Relaxed surfaces of Mn3Al5 (I4/mmm)

Miller indices refer to the conventional cell with roughly a = 3.9 Å, c = 15.1 Å. A slab's termination, or an adsorbate's site, needn't be the most stable one. Unless it was free, the lattice is the bulk crystal's, which may come from another functional.

A (114) slab (25 Al and 15 Mn atoms, net moment 18.4 μB), relaxed in r2SCAN:
40
Lattice="5.4864 0 0 2.7432 9.2833 0 0 0 23.2401" pbc="T T F"
Al 1.352 2.068 7.047
Al 4.135 2.068 7.047
Al 2.743 4.374 7.075
Al 4.131 6.724 7.091
Al 6.841 6.724 7.091
Mn 2.743 8.984 7.139
Mn 5.486 9.046 7.127
Mn 5.486 4.38 7.309
Al 1.38 0.427 9.329
Al 4.107 0.427 9.329
Al 5.486 2.77 9.405
Al 4.104 5.175 9.435
Al 6.869 5.175 9.435
Mn 2.743 7.432 9.411
Mn 5.486 7.416 9.372
Mn 2.743 2.792 9.478
Al 2.743 1.177 11.62
Mn 5.486 1.177 11.62
Mn 2.743 5.794 11.605
Mn 5.486 5.844 11.635
Al 4.111 8.079 11.554
Al 6.862 8.079 11.554
Al 1.368 3.559 11.686
Al 4.118 3.559 11.686
Mn 5.486 4.205 13.829
Al 4.125 6.463 13.805
Al 6.847 6.463 13.805
Mn 5.486 8.846 13.762
Al 2.743 8.868 13.835
Al 1.38 1.928 13.911
Al 4.107 1.928 13.911
Mn 2.743 4.222 13.868
Mn 2.743 7.258 15.931
Mn 2.743 2.592 16.113
Mn 5.486 2.654 16.101
Al 4.098 4.914 16.15
Al 6.875 4.914 16.15
Al 1.352 0.287 16.193
Al 4.135 0.287 16.193
Al 5.486 7.264 16.165

A (001) slab (10 Al and 6 Mn atoms, net moment 5.7 μB), relaxed in r2SCAN with the first 8 atoms held:
16
Lattice="3.8795 0 0 0 3.8795 0 0 0 27.2932" pbc="T T F"
Al 1.94 0 10.7
Al 0 1.94 10.7
Al 0 0 12.665
Mn 1.94 1.94 12.665
Al 1.94 0 14.629
Al 0 1.94 14.629
Mn 0 0 16.417
Mn 1.94 1.94 16.401
Al 1.94 0 7.143
Al 0 1.94 7.143
Mn 0 0 8.876
Mn 1.94 1.94 8.902
Al 1.94 0 18.188
Al 0 1.94 18.188
Mn 0 0 20.06
Al 1.94 1.94 20.249

A (116) slab (60 Al and 36 Mn atoms, net moment 39.2 μB), relaxed in r2SCAN:
96
Lattice="5.4864 0 0 0 22.2536 0 0 0 25.3575" pbc="T T F"
Al 2.743 22.246 7.126
Mn 0 0.077 7.219
Al 1.366 2.349 7.533
Al 4.12 2.349 7.533
Al 1.382 13.618 7.615
Al 4.105 13.618 7.615
Mn 2.743 4.53 8.031
Mn 0 4.577 8.035
Mn 2.743 15.725 7.98
Mn 0 15.75 7.991
Al 1.39 17.984 8.338
Al 4.096 17.984 8.338
Al 1.393 6.84 8.422
Al 4.094 6.84 8.422
Al 0 9.086 8.893
Al 0 20.215 8.853
Mn 2.743 20.235 9.005
Mn 2.743 9.055 9.126
Al 1.392 11.375 9.384
Al 4.094 11.375 9.384
Al 1.382 0.316 9.507
Al 4.104 0.316 9.507
Mn 0 13.582 9.826
Mn 0 2.518 9.902
Mn 2.743 2.525 9.936
Mn 2.743 13.617 9.885
Al 1.365 15.87 10.241
Al 4.122 15.87 10.241
Al 1.362 4.772 10.322
Al 4.124 4.772 10.322
Mn 0 18.186 10.843
Al 2.743 18.184 10.781
Al 2.743 7.047 10.867
Mn 0 7.061 10.945
Al 1.362 20.52 11.332
Al 4.125 20.52 11.332
Al 1.357 9.39 11.39
Al 4.129 9.39 11.39
Mn 0 11.62 11.713
Mn 2.743 11.579 11.683
Mn 0 0.508 11.774
Mn 2.743 0.482 11.755
Al 1.373 13.829 12.096
Al 4.113 13.829 12.096
Al 1.374 2.722 12.171
Al 4.112 2.722 12.171
Al 0 16.161 12.638
Mn 2.743 16.159 12.634
Al 0 5.046 12.72
Mn 2.743 5.048 12.724
Al 1.374 18.485 13.186
Al 4.112 18.485 13.186
Al 1.373 7.377 13.261
Al 4.113 7.377 13.261
Mn 0 9.587 13.645
Mn 0 20.699 13.583
Mn 2.743 20.725 13.602
Mn 2.743 9.628 13.675
Al 1.362 0.687 14.025
Al 4.125 0.687 14.025
Al 1.357 11.817 13.967
Al 4.129 11.817 13.967
Mn 0 14.146 14.413
Mn 0 3.021 14.514
Al 2.743 14.16 14.491
Al 2.743 3.023 14.576
Al 1.362 16.435 15.035
Al 4.124 16.435 15.035
Al 1.365 5.337 15.116
Al 4.122 5.337 15.116
Mn 2.743 18.682 15.422
Mn 0 7.625 15.532
Mn 2.743 7.59 15.473
Mn 0 18.689 15.456
Al 1.382 20.891 15.85
Al 4.104 20.891 15.85
Al 1.392 9.832 15.973
Al 4.094 9.832 15.973
Mn 2.743 12.152 16.232
Mn 2.743 0.971 16.352
Al 0 0.992 16.504
Al 0 12.121 16.464
Al 1.393 14.367 16.936
Al 4.094 14.367 16.936
Al 1.39 3.223 17.02
Al 4.096 3.223 17.02
Mn 0 16.63 17.322
Mn 2.743 16.677 17.326
Mn 0 5.457 17.366
Mn 2.743 5.482 17.378
Al 1.382 7.589 17.743
Al 4.105 7.589 17.743
Al 1.366 18.858 17.824
Al 4.12 18.858 17.824
Mn 0 21.13 18.138
Al 2.743 21.215 18.232

A (112) slab (40 Al and 24 Mn atoms, net moment 29.1 μB), relaxed in r2SCAN:
64
Lattice="5.4864 0 0 0 15.9506 0 0 0 24.5887" pbc="T T F"
Mn 0 3.361 7.111
Mn 2.743 3.398 7.088
Al 1.392 1.197 7.701
Al 4.094 1.197 7.701
Al 1.376 9.243 7.815
Al 4.111 9.243 7.815
Al 0 6.962 8.31
Al 0 14.9 8.314
Mn 2.743 7.041 8.522
Mn 2.743 14.963 8.56
Al 1.403 12.695 8.914
Al 4.083 12.695 8.914
Al 1.38 4.748 8.966
Al 4.107 4.748 8.966
Mn 0 10.595 9.62
Mn 2.743 2.516 9.713
Mn 0 2.558 9.714
Mn 2.743 10.516 9.664
Al 1.358 0.386 10.377
Al 4.128 0.386 10.377
Al 1.355 8.402 10.397
Al 4.131 8.402 10.397
Al 2.743 6.079 11.012
Al 2.743 14.032 11.019
Mn 0 6.078 11.051
Mn 0 14.06 11.053
Al 1.371 3.774 11.592
Al 4.116 3.774 11.592
Al 1.364 11.748 11.568
Al 4.122 11.748 11.568
Mn 0 1.601 12.264
Mn 2.743 1.625 12.299
Mn 0 9.608 12.29
Mn 2.743 9.631 12.325
Al 1.372 7.459 12.996
Al 4.114 7.459 12.996
Al 1.379 15.435 13.021
Al 4.107 15.435 13.021
Mn 2.743 5.154 13.538
Mn 2.743 13.123 13.536
Al 0 5.154 13.577
Al 0 13.151 13.57
Al 1.388 2.831 14.192
Al 4.098 2.831 14.192
Al 1.385 10.847 14.212
Al 4.101 10.847 14.212
Mn 0 0.716 14.925
Mn 0 8.717 14.876
Mn 2.743 8.675 14.875
Mn 2.743 0.638 14.968
Al 1.363 6.485 15.623
Al 4.123 6.485 15.623
Al 1.34 14.489 15.675
Al 4.146 14.489 15.675
Mn 0 12.22 16.029
Mn 0 4.192 16.067
Al 2.743 4.27 16.279
Al 2.743 12.283 16.274
Al 1.367 1.99 16.774
Al 4.119 1.99 16.774
Al 1.351 10.036 16.888
Al 4.135 10.036 16.888
Mn 0 7.835 17.501
Mn 2.743 7.872 17.478
